Relaxed structures from a DFT study of a regular O atom near the interface of amorphous HfO2 on amorphous InGaZn4O7

They can include metastable forms and reference structures, such as a clean host or a free molecule. Learned potentials proposed many of the starting structures, and made any amorphous part.

A reaction's end (Ga11HHf40In11O157Zn44, charge +1), relaxed in r2SCAN:
264
Lattice="11 0 0 0 11 0 0 0 26.5684" pbc="T T T"
O 4.408 8.621 0.094
O 2.968 6.474 0.63
O 10.959 7.126 0.555
In 1.498 2.53 0.852
O 6.789 8.98 0.888
O 9.723 9.506 0.88
Zn 0.152 10.805 1.044
Zn 7.347 7.117 1.108
O 6.182 5.557 1.321
Zn 5.897 1.811 1.437
Zn 2.865 8.381 1.38
O 1.875 9.984 1.42
O 1.309 4.494 1.477
O 5.18 10.988 1.521
In 7.993 10.53 1.569
Zn 4.416 6.001 1.942
O 10.87 1.588 2.021
Zn 3.33 0.064 2.139
Zn 10.174 7.933 2.183
O 7.801 1.458 2.303
O 2.631 1.864 2.49
Zn 5.557 9.157 2.469
O 5.395 3.25 2.607
O 8.898 4.133 2.683
Zn 6.924 4.371 2.704
Ga 9.305 2.369 2.764
O 8.426 7.263 2.785
O 4.252 7.821 2.815
Zn 1.468 5.176 3.235
O 3.45 5.447 3.617
O 7.054 9.963 3.565
Zn 0.988 1.847 3.724
O 0.111 6.5 3.669
In 3.73 3.225 3.762
O 10.287 9.163 3.907
O 3.976 10.569 3.995
In 9.041 5.713 4.125
Zn 5.771 0.235 4.352
Zn 8.211 8.687 4.436
O 9.963 1.872 4.506
O 1.715 3.532 4.463
Ga 3.681 7.108 4.516
O 7.086 4.875 4.639
O 2.209 8.341 4.594
Zn 10.156 10.933 4.689
Ga 0.418 7.941 4.783
O 1.275 0.296 5.109
O 5.013 2.051 5.051
Ga 2.744 10.031 5.179
Zn 6.35 3.357 5.474
O 8.269 7.202 5.672
O 5.052 7.383 5.696
Zn 1.017 4.67 5.95
O 10.024 4.943 5.871
Zn 9.544 3.051 6.088
Zn 6.521 6.139 6.096
O 8.903 10.389 6.071
O 5.996 10.826 6.35
O 2.293 6.061 6.376
O 0.079 7.942 6.586
Ga 1.178 1.329 6.666
O 7.76 2.402 6.734
Zn 4.681 1.281 6.788
Zn 5.363 8.974 6.752
Ga 7.668 0.482 6.87
O 5.321 4.493 6.886
O 3.321 9.507 6.893
O 0.43 2.962 6.957
In 9.456 6.566 7.322
O 2.853 1.134 7.432
Zn 10.168 9.561 7.353
Zn 3.681 5.288 7.473
Zn 1.966 7.638 7.59
O 0.105 0.272 7.745
O 7.604 5.529 7.972
In 6.561 3.663 8.421
O 6.345 8.344 8.357
O 5.261 1.994 8.524
Ga 2.712 10.455 8.477
O 7.713 0.221 8.685
Zn 0.586 3.844 8.737
O 10.64 5.525 8.736
O 9.409 8.397 8.76
O 2.554 4.113 8.936
O 3.529 6.884 8.87
O 1.503 9.091 8.875
Zn 3.353 2.362 9.22
Ga 0.293 0.876 9.479
Zn 4.636 8.37 9.479
In 6.72 6.47 9.61
O 4.242 10.28 9.617
Zn 5.809 0.613 9.755
O 10.473 2.492 9.797
In 7.701 9.344 9.811
O 2.067 0.799 9.869
Zn 8.569 1.448 9.936
O 5.38 4.854 10.053
In 10.95 8.94 10.324
O 7.44 3.038 10.401
O 10.091 10.912 10.446
In 3.3 5.495 10.455
Ga 10.26 5.919 10.462
O 8.413 6.105 10.88
O 6.07 8.015 10.877
O 7.084 0.084 11.144
O 4.116 2.075 11.053
O 0.536 7.09 11.061
Zn 5.599 3.336 11.39
O 8.955 8.822 11.478
In 3.338 10.965 11.543
Zn 8.392 4.267 11.641
O 10.408 4.524 11.691
Zn 10.709 2.623 11.787
O 1.586 9.771 11.902
H 8.118 1.657 12.103
O 2.28 4.574 12.063
O 3.726 6.897 12.081
Zn 2.063 7.929 12.169
Zn 9.289 10.577 12.258
Zn 2.72 2.641 12.389
Zn 8.295 7.372 12.547
O 8.979 1.602 12.557
Ga 5.166 7.963 12.61
O 4.773 9.774 12.578
O 0.96 1.792 12.928
Zn 6.412 10.826 12.984
Zn 0.559 5.422 13.055
O 5.11 3.999 13.178
O 6.56 7.028 13.428
O 3.687 0.93 13.46
O 8.138 4.141 13.539
Zn 3.441 5.095 13.616
Zn 1.037 10.823 13.671
O 1.397 7.08 13.768
O 6.545 1.672 13.876
O 9.562 6.654 13.866
O 10.2 9.955 13.861
Zn 6.435 5.108 13.961
Ga 8.189 2.439 14.341
Zn 10.765 8.105 14.344
O 7.221 9.593 14.266
O 2.878 3.185 14.375
O 10.878 4.228 14.58
Zn 4.059 10.25 14.597
Hf 4.747 2.249 14.693
O 4.535 8.204 14.687
O 2.174 9.657 14.838
Hf 1.063 2.64 14.98
O 9.467 1.507 15.315
Hf 9.248 5.247 15.288
O 3.111 5.73 15.432
Hf 2.588 7.686 15.42
Hf 8.795 10.302 15.396
Hf 6.536 7.848 15.536
O 1.065 0.789 15.563
O 7.249 5.858 15.618
O 4.722 0.683 16.022
O 8.128 3.582 16.066
O 5.051 3.754 16.064
O 8.488 8.322 16.113
O 0.661 7.86 16.164
O 7.51 0.487 16.456
O 10.299 9.935 16.645
O 1.772 3.301 16.782
Hf 1.347 10.253 16.879
O 5.395 6.618 17.001
O 5.89 9.136 16.99
Hf 3.338 4.624 17.132
O 9.751 5.959 17.072
O 2.933 8.799 17.158
Hf 8.726 1.993 17.353
Hf 6.58 4.739 17.382
Hf 10.145 7.956 17.501
Hf 5.845 0.104 17.623
O 1.974 0.692 18.081
O 10.204 3.465 18.087
Hf 4.486 7.955 18.181
O 10.235 0.969 18.3
O 2.953 6.261 18.285
O 7.299 3.024 18.371
Hf 0.919 2.291 18.503
O 4.882 4.339 18.495
O 7.681 5.878 18.739
O 0.419 9.298 18.675
O 7.609 0.489 18.884
O 8.76 8.701 18.899
O 4.764 9.92 18.962
O 5.13 1.539 19.185
O 2.326 3.829 19.158
Hf 9.563 5.112 19.173
O 0.171 6.689 19.167
Hf 9.374 10.61 19.603
O 5.62 7.435 19.824
Hf 1.809 5.69 20.049
Hf 4.199 3.274 20.079
Hf 7.664 7.681 20.255
Hf 7.235 2.07 20.357
Hf 4.403 0.027 20.549
O 0.669 2.028 20.512
O 8.655 3.69 20.457
Hf 1.143 8.886 20.451
O 2.735 7.579 20.602
O 2.435 10.393 20.604
O 10.958 4.672 20.739
O 9.009 1.172 20.845
O 8.988 6.424 20.93
O 5.892 3.477 21.109
O 10.892 10.409 21.063
O 3.381 1.724 21.191
O 3.522 4.982 21.186
O 8.359 9.552 21.266
O 6.219 0.531 21.389
Hf 10.064 2.775 21.571
Hf 4.697 7.412 21.672
Hf 1.62 0.804 21.883
O 4.739 9.479 21.871
O 10.969 8.002 22.042
O 6.731 7.994 22.133
O 1.39 5.944 22.311
Hf 10.201 5.916 22.472
O 5.723 5.916 22.635
O 7.792 2.538 22.671
Hf 6.637 10.04 22.683
O 1.686 3.188 22.909
Hf 9.924 9.899 22.871
O 10.847 1.17 22.966
Hf 6.521 4.103 22.991
O 1.601 9.736 23.006
Hf 2.894 4.638 23.12
O 10.285 3.966 23.218
O 8.26 5.506 23.435
O 3.567 7.352 23.356
Hf 1.533 7.708 23.47
O 8.301 10.909 23.55
O 4.598 3.505 23.631
O 2.412 0.984 23.802
O 8.851 8.291 23.776
Hf 7.119 7.105 24.092
O 5.722 0.629 24.227
Hf 0.504 2.483 24.521
O 10.947 6.736 24.476
O 6.082 8.922 24.475
Hf 7.744 1.526 24.639
O 2.439 5.7 24.817
O 10.778 9.707 24.766
Hf 4.075 1.901 24.865
Zn 9.121 4.172 24.913
O 7.176 3.598 24.98
Hf 1.853 10.44 25.026
O 9.53 2.115 25.119
O 5.612 6.128 25.244
O 2.134 8.417 25.294
Hf 3.917 7.161 25.444
O 2.382 2.953 25.564
O 10.964 4.133 25.75
Hf 9.853 8.116 25.652
O 3.673 0.049 25.793
O 8.193 7.015 25.907
Hf 5.571 10.199 26.044
O 0.822 0.908 26.051
O 7.286 0.403 26.305
Zn 5.915 4.419 26.276
O 5.098 2.632 26.401
Hf 1.097 5.655 26.401

A reaction's end (Ga11HHf40In11O157Zn44, charge +1), relaxed in HSE06:
264
Lattice="11 0 0 0 11 0 0 0 26.5684" pbc="T T T"
O 4.394 8.623 0.109
O 10.953 7.108 0.532
O 2.958 6.484 0.637
In 1.467 2.516 0.848
O 6.776 8.968 0.912
O 9.73 9.487 0.886
Zn 7.329 7.102 1.085
Zn 0.177 10.779 1.052
O 6.171 5.539 1.314
Zn 5.911 1.804 1.408
Zn 2.863 8.378 1.391
O 1.304 4.48 1.464
O 1.864 9.961 1.547
In 7.996 10.509 1.54
O 5.178 10.991 1.474
Zn 4.418 6.027 1.945
O 10.875 1.578 2.028
Zn 3.343 0.085 2.124
Zn 10.185 7.905 2.164
O 7.822 1.425 2.273
O 2.634 1.871 2.466
Zn 5.532 9.201 2.488
O 5.413 3.218 2.608
O 8.905 4.107 2.683
Zn 6.923 4.367 2.697
Ga 9.307 2.345 2.757
O 8.446 7.217 2.771
O 4.251 7.825 2.844
Zn 1.498 5.182 3.208
O 3.473 5.445 3.624
O 0.137 6.526 3.646
O 7.084 9.959 3.575
Zn 0.996 1.819 3.717
In 3.74 3.209 3.731
O 10.251 9.178 3.964
O 4.06 10.567 3.954
In 9.066 5.678 4.108
Zn 8.195 8.587 4.335
Zn 5.84 0.242 4.415
O 1.73 3.52 4.423
O 9.934 1.854 4.508
Ga 3.696 7.106 4.539
O 7.113 4.862 4.629
O 2.232 8.36 4.692
Ga 0.429 7.962 4.765
Zn 10.053 10.933 4.761
O 1.326 0.327 5.113
O 5.018 2.066 5.054
Ga 2.801 10.081 5.133
Zn 6.347 3.37 5.494
O 8.274 7.181 5.666
O 5.072 7.429 5.709
O 10.04 4.94 5.848
Zn 1.04 4.627 5.917
Zn 9.555 3.045 6.091
Zn 6.523 6.152 6.062
O 2.35 5.994 6.324
O 8.963 10.488 6.3
O 6.115 10.898 6.419
O 0.073 7.873 6.561
Ga 1.196 1.351 6.668
Zn 5.432 9.033 6.749
Zn 4.686 1.276 6.783
O 7.787 2.454 6.825
O 3.519 9.774 6.818
O 0.418 2.967 6.941
O 5.382 4.55 6.882
Ga 7.721 0.57 7.081
In 9.465 6.523 7.296
Zn 10.313 9.527 7.355
O 2.858 1.268 7.462
Zn 3.708 5.248 7.516
Zn 1.935 7.462 7.552
O 0.208 0.245 7.761
O 7.639 5.57 8.041
In 6.594 3.696 8.413
O 6.402 8.371 8.395
Ga 2.757 10.519 8.412
O 5.269 2.06 8.493
Zn 0.592 3.873 8.738
O 10.695 5.596 8.74
O 1.655 9.037 8.658
O 9.595 8.349 8.816
O 7.67 0.295 8.949
O 2.552 4.154 8.9
O 3.475 6.859 8.878
Zn 3.305 2.384 9.177
Ga 0.242 0.885 9.489
Zn 4.593 8.353 9.454
In 7.912 9.293 9.574
O 4.248 10.267 9.584
Zn 5.704 0.6 9.668
In 6.677 6.442 9.655
O 10.673 2.543 9.831
O 2.034 0.652 9.853
O 5.277 4.871 10.006
In 0.367 9.006 10.225
O 7.374 3.314 10.412
Ga 10.249 6.03 10.441
O 10.194 10.684 10.402
In 3.253 5.465 10.469
Zn 8.089 1.516 10.597
O 8.428 6.312 10.899
O 5.812 7.82 10.884
O 3.955 2.145 11.008
O 0.475 7.2 11.129
Zn 5.507 3.34 11.326
O 6.481 0.705 11.434
In 3.417 10.985 11.522
O 8.175 9.235 11.636
Zn 8.396 4.429 11.661
O 10.373 4.619 11.658
Zn 10.76 2.699 11.772
O 1.684 9.743 11.895
O 2.184 4.546 12.065
O 3.595 6.731 12.209
Zn 9.474 10.65 12.208
O 9.1 1.624 12.308
Zn 2.046 7.916 12.314
Zn 2.669 2.639 12.39
Zn 8.207 7.476 12.585
Ga 5.039 7.784 12.626
O 4.681 9.601 12.551
Zn 6.576 10.137 12.554
H 6.473 1.423 12.862
O 0.961 1.795 12.965
Zn 0.525 5.414 13.072
O 5.089 3.958 13.165
O 3.764 0.903 13.423
O 6.481 6.963 13.448
O 8.163 4.146 13.558
Zn 3.408 5.073 13.614
Zn 1.054 10.827 13.703
O 6.602 1.716 13.819
O 10.179 9.93 13.826
Ga 8.384 2.349 13.92
O 9.465 6.707 13.88
O 1.325 7.06 13.852
Zn 6.421 5.029 14.017
O 7.132 9.531 14.31
O 2.88 3.141 14.397
Zn 10.716 8.097 14.391
O 10.849 4.243 14.598
Zn 4.107 10.217 14.551
Hf 4.723 2.24 14.695
O 4.485 8.15 14.731
O 2.192 9.657 14.855
Hf 1.045 2.651 14.989
O 9.39 1.543 15.203
Hf 9.235 5.281 15.35
O 3.06 5.71 15.445
Hf 8.72 10.3 15.364
Hf 2.559 7.673 15.48
Hf 6.476 7.823 15.546
O 1.015 0.798 15.555
O 7.233 5.872 15.634
O 4.752 0.692 16.007
O 5.057 3.761 16.031
O 8.455 8.341 16.125
O 8.178 3.731 16.2
O 0.637 7.946 16.201
O 7.517 0.484 16.477
O 10.242 9.986 16.586
O 1.759 3.293 16.785
Hf 1.304 10.258 16.868
O 5.361 6.582 17.024
O 5.853 9.109 17
Hf 3.331 4.605 17.137
O 9.802 6.027 17.132
O 2.89 8.782 17.207
Hf 8.703 2.055 17.253
Hf 6.571 4.71 17.385
Hf 10.073 8.038 17.485
Hf 5.838 0.078 17.646
O 1.921 0.7 18.062
O 10.211 3.498 18.067
Hf 4.465 7.933 18.203
O 10.155 1.022 18.276
O 7.23 2.899 18.336
O 2.943 6.23 18.282
Hf 0.882 2.298 18.512
O 4.856 4.263 18.487
O 7.658 5.805 18.733
O 0.285 9.42 18.651
O 7.524 0.351 18.937
O 8.717 8.684 18.909
O 4.745 9.888 18.961
O 5.084 1.488 19.195
O 2.308 3.805 19.169
Hf 9.521 5.084 19.189
O 0.302 6.89 19.332
Hf 9.363 10.607 19.565
O 5.631 7.428 19.834
Hf 4.169 3.226 20.083
Hf 1.835 5.683 20.065
Hf 7.193 1.991 20.318
Hf 7.652 7.697 20.298
O 8.632 3.635 20.389
Hf 1.058 8.764 20.363
O 0.621 1.998 20.515
Hf 4.345 10.972 20.545
O 2.762 7.57 20.586
O 2.388 10.306 20.552
O 10.935 4.677 20.71
O 8.974 1.123 20.833
O 8.978 6.405 20.91
O 5.877 3.414 21.098
O 10.871 10.341 21.051
O 3.317 1.663 21.167
O 3.543 4.978 21.168
O 8.343 9.517 21.273
O 6.159 0.506 21.402
Hf 10.003 2.729 21.569
Hf 4.681 7.398 21.667
Hf 1.571 0.705 21.83
O 4.701 9.451 21.889
O 10.946 7.99 22.058
O 6.701 7.989 22.154
O 1.395 5.953 22.293
Hf 10.217 5.892 22.443
O 5.722 5.889 22.634
O 7.83 2.527 22.651
Hf 6.582 10.043 22.711
Hf 9.873 9.862 22.841
O 10.837 1.16 22.936
O 1.729 3.276 22.976
Hf 6.532 4.075 22.955
O 1.63 9.726 22.995
Hf 2.952 4.696 23.127
O 10.29 3.947 23.183
O 3.546 7.279 23.346
O 8.263 5.494 23.41
Hf 1.518 7.714 23.459
O 8.274 10.887 23.542
O 4.613 3.492 23.624
O 2.353 1.004 23.77
O 8.825 8.274 23.78
Hf 7.106 7.078 24.087
O 5.722 0.594 24.219
Hf 0.539 2.472 24.484
O 10.949 6.719 24.462
O 6.044 8.887 24.487
Hf 7.752 1.511 24.632
O 10.781 9.662 24.724
Hf 4.052 1.895 24.846
O 2.453 5.686 24.849
O 7.178 3.582 24.945
Zn 9.135 4.141 24.876
Hf 1.837 10.44 24.977
O 9.538 2.104 25.086
O 5.594 6.125 25.247
O 2.146 8.423 25.271
Hf 3.906 7.17 25.449
O 2.392 2.902 25.599
Hf 9.849 8.091 25.629
O 3.659 0.03 25.741
O 10.984 4.106 25.73
O 8.19 6.996 25.898
O 0.817 0.875 26.048
Hf 5.559 10.191 26.04
Zn 5.908 4.407 26.242
O 7.296 0.375 26.284
O 5.114 2.608 26.363
Hf 1.093 5.634 26.391

A reaction's end (Ga11HHf40In11O157Zn44, charge +1), relaxed in HSE06:
264
Lattice="11 0 0 0 11 0 0 0 26.5684" pbc="T T T"
O 4.397 8.623 0.111
O 10.957 7.107 0.531
O 2.958 6.487 0.636
In 1.461 2.52 0.842
O 6.78 8.97 0.911
O 9.733 9.486 0.89
Zn 0.181 10.778 1.05
Zn 7.327 7.103 1.079
O 6.17 5.542 1.312
Zn 5.91 1.805 1.404
Zn 2.86 8.381 1.382
O 1.306 4.483 1.466
In 8 10.512 1.537
O 5.175 10.993 1.474
O 1.861 9.96 1.568
Zn 4.417 6.033 1.941
O 10.873 1.581 2.029
Zn 3.341 0.089 2.126
Zn 10.188 7.906 2.159
O 7.82 1.427 2.277
O 2.63 1.877 2.464
Zn 5.532 9.206 2.481
O 5.414 3.221 2.606
O 8.904 4.111 2.681
Zn 6.923 4.372 2.692
Ga 9.305 2.349 2.754
O 8.448 7.219 2.766
O 4.252 7.832 2.842
Zn 1.497 5.188 3.209
O 3.472 5.454 3.625
O 0.138 6.537 3.646
O 7.083 9.965 3.575
Zn 0.996 1.824 3.714
In 3.736 3.218 3.722
O 10.245 9.188 3.975
O 4.059 10.576 3.96
In 9.068 5.683 4.103
Zn 8.192 8.586 4.32
Zn 5.841 0.25 4.409
O 1.728 3.525 4.429
O 9.929 1.861 4.508
Ga 3.7 7.119 4.533
O 7.113 4.874 4.625
O 2.233 8.367 4.703
Ga 0.429 7.972 4.767
Zn 10.039 10.942 4.76
O 5.017 2.076 5.045
O 1.326 0.337 5.115
Ga 2.8 10.09 5.136
Zn 6.337 3.386 5.484
O 8.278 7.192 5.661
O 5.072 7.447 5.708
O 10.041 4.946 5.844
Zn 1.04 4.63 5.926
Zn 9.55 3.054 6.084
Zn 6.521 6.168 6.053
O 2.342 6.003 6.33
O 8.964 10.519 6.32
O 6.109 10.916 6.423
O 0.077 7.886 6.567
Ga 1.196 1.359 6.667
Zn 4.673 1.294 6.769
O 7.782 2.475 6.829
Zn 5.431 9.049 6.75
O 3.516 9.785 6.826
O 5.369 4.569 6.864
O 0.407 2.967 6.952
Ga 7.709 0.594 7.081
In 9.465 6.529 7.288
Zn 10.31 9.538 7.351
O 2.856 1.282 7.469
Zn 3.7 5.261 7.517
Zn 1.953 7.496 7.54
O 0.232 0.238 7.771
O 7.625 5.599 8.03
In 6.581 3.733 8.402
O 6.403 8.408 8.404
Ga 2.759 10.545 8.418
O 5.26 2.099 8.466
O 10.659 5.572 8.738
O 1.674 9.056 8.676
Zn 0.549 3.849 8.756
O 9.593 8.356 8.813
O 2.516 4.157 8.914
O 3.475 6.881 8.869
O 7.655 0.33 8.962
Zn 3.308 2.409 9.195
Ga 0.244 0.879 9.498
Zn 4.591 8.379 9.465
In 7.922 9.316 9.577
O 4.256 10.305 9.595
Zn 5.683 0.669 9.652
In 6.677 6.473 9.651
O 10.554 2.503 9.83
O 2.037 0.705 9.869
O 5.265 4.904 9.965
In 0.354 8.992 10.215
O 7.364 3.322 10.405
Ga 10.239 6.022 10.439
O 10.178 10.674 10.388
Zn 8.275 1.601 10.455
In 3.229 5.495 10.46
O 8.423 6.312 10.9
O 5.803 7.83 10.89
O 4.04 2.134 11.004
O 0.487 7.181 11.103
Zn 5.507 3.453 11.331
O 6.575 0.667 11.401
In 3.391 10.975 11.535
O 10.376 4.61 11.649
O 8.165 9.246 11.641
Zn 8.391 4.434 11.68
Zn 10.758 2.698 11.799
O 1.667 9.741 11.873
O 2.193 4.538 12.045
H 6.39 1.265 12.173
O 3.586 6.753 12.194
Zn 9.471 10.664 12.209
O 9.09 1.624 12.268
Zn 2.035 7.924 12.306
Zn 2.72 2.636 12.391
O 4.705 9.623 12.544
Zn 8.208 7.474 12.586
Ga 5.032 7.792 12.644
Zn 6.593 10.108 12.617
O 0.985 1.799 12.949
O 5.087 4.044 13.136
Zn 0.54 5.409 13.06
O 3.717 0.898 13.418
O 6.488 6.979 13.454
O 8.179 4.14 13.567
Zn 3.416 5.083 13.609
Zn 1.043 10.855 13.718
O 6.535 1.746 13.769
O 1.325 7.063 13.838
O 10.183 9.931 13.816
Ga 8.27 2.303 13.872
O 9.475 6.702 13.865
Zn 6.437 5.03 14.036
O 7.139 9.527 14.346
O 2.927 3.161 14.374
Zn 10.715 8.1 14.385
O 10.89 4.249 14.598
Zn 4.105 10.23 14.57
Hf 4.804 2.207 14.664
O 4.487 8.16 14.714
O 2.184 9.673 14.852
Hf 1.112 2.678 14.978
O 9.309 1.508 15.157
Hf 9.257 5.271 15.338
O 3.066 5.722 15.44
Hf 8.73 10.315 15.371
Hf 2.559 7.679 15.466
O 0.992 0.829 15.563
O 7.254 5.875 15.638
Hf 6.49 7.816 15.56
O 4.768 0.662 15.994
O 5.095 3.758 16.008
O 8.466 8.332 16.131
O 8.203 3.749 16.212
O 0.64 7.939 16.186
O 7.534 0.447 16.536
O 10.255 9.983 16.578
O 1.8 3.296 16.788
Hf 1.307 10.262 16.862
O 5.355 6.556 17.018
O 5.853 9.083 17.016
Hf 3.367 4.606 17.117
O 9.818 6.02 17.125
Hf 8.723 2.059 17.213
O 2.894 8.771 17.195
Hf 6.585 4.69 17.375
Hf 10.081 8.028 17.476
Hf 5.837 0.056 17.659
O 10.232 3.494 18.05
O 1.923 0.697 18.059
Hf 4.459 7.912 18.205
O 10.14 1.017 18.276
O 7.234 2.846 18.312
O 2.957 6.214 18.287
Hf 0.889 2.297 18.51
O 4.87 4.238 18.48
O 0.303 9.408 18.637
O 7.668 5.785 18.726
O 8.738 8.663 18.917
O 7.483 0.277 18.996
O 4.724 9.871 18.964
O 5.08 1.474 19.199
O 2.31 3.792 19.184
Hf 9.531 5.075 19.18
O 0.309 6.877 19.333
Hf 9.352 10.598 19.563
O 5.638 7.414 19.831
Hf 4.171 3.214 20.08
Hf 1.844 5.671 20.063
Hf 7.19 1.966 20.305
Hf 7.657 7.686 20.299
O 8.636 3.614 20.364
Hf 1.058 8.754 20.355
O 0.613 1.988 20.51
Hf 4.342 10.96 20.549
O 2.768 7.564 20.579
O 2.385 10.297 20.553
O 10.935 4.668 20.712
O 8.969 1.108 20.836
O 8.979 6.389 20.908
O 10.867 10.328 21.045
O 5.885 3.399 21.093
O 3.313 1.654 21.165
O 3.557 4.979 21.167
O 8.342 9.503 21.281
O 6.146 0.507 21.423
Hf 9.993 2.72 21.566
Hf 4.684 7.383 21.662
Hf 1.567 0.698 21.822
O 4.704 9.436 21.887
O 10.947 7.98 22.057
O 6.702 7.976 22.155
O 1.401 5.948 22.291
Hf 10.224 5.881 22.435
O 5.724 5.876 22.639
O 7.849 2.526 22.652
Hf 6.584 10.032 22.71
Hf 9.873 9.854 22.836
O 10.837 1.153 22.934
Hf 6.536 4.063 22.949
O 1.738 3.277 22.975
O 1.625 9.722 22.993
Hf 2.963 4.696 23.125
O 10.297 3.938 23.182
O 3.549 7.274 23.343
O 8.268 5.486 23.41
Hf 1.521 7.709 23.455
O 8.275 10.879 23.544
O 4.618 3.482 23.62
O 2.351 1.002 23.765
O 8.827 8.266 23.78
Hf 7.109 7.068 24.084
O 5.723 0.589 24.227
Hf 0.543 2.471 24.476
O 10.956 6.713 24.465
O 6.045 8.881 24.488
Hf 7.759 1.506 24.629
O 10.78 9.659 24.725
Hf 4.051 1.89 24.844
O 7.177 3.575 24.942
Zn 9.137 4.136 24.872
O 2.461 5.683 24.85
Hf 1.834 10.438 24.971
O 9.541 2.101 25.088
O 5.595 6.123 25.25
O 2.149 8.422 25.268
Hf 3.91 7.172 25.446
O 2.392 2.899 25.596
Hf 9.852 8.085 25.624
O 3.656 0.025 25.739
O 10.988 4.101 25.732
O 8.193 6.99 25.898
O 0.819 0.871 26.049
Hf 5.559 10.191 26.037
Zn 5.906 4.404 26.237
O 7.296 0.378 26.288
O 5.107 2.609 26.364
Hf 1.096 5.633 26.387
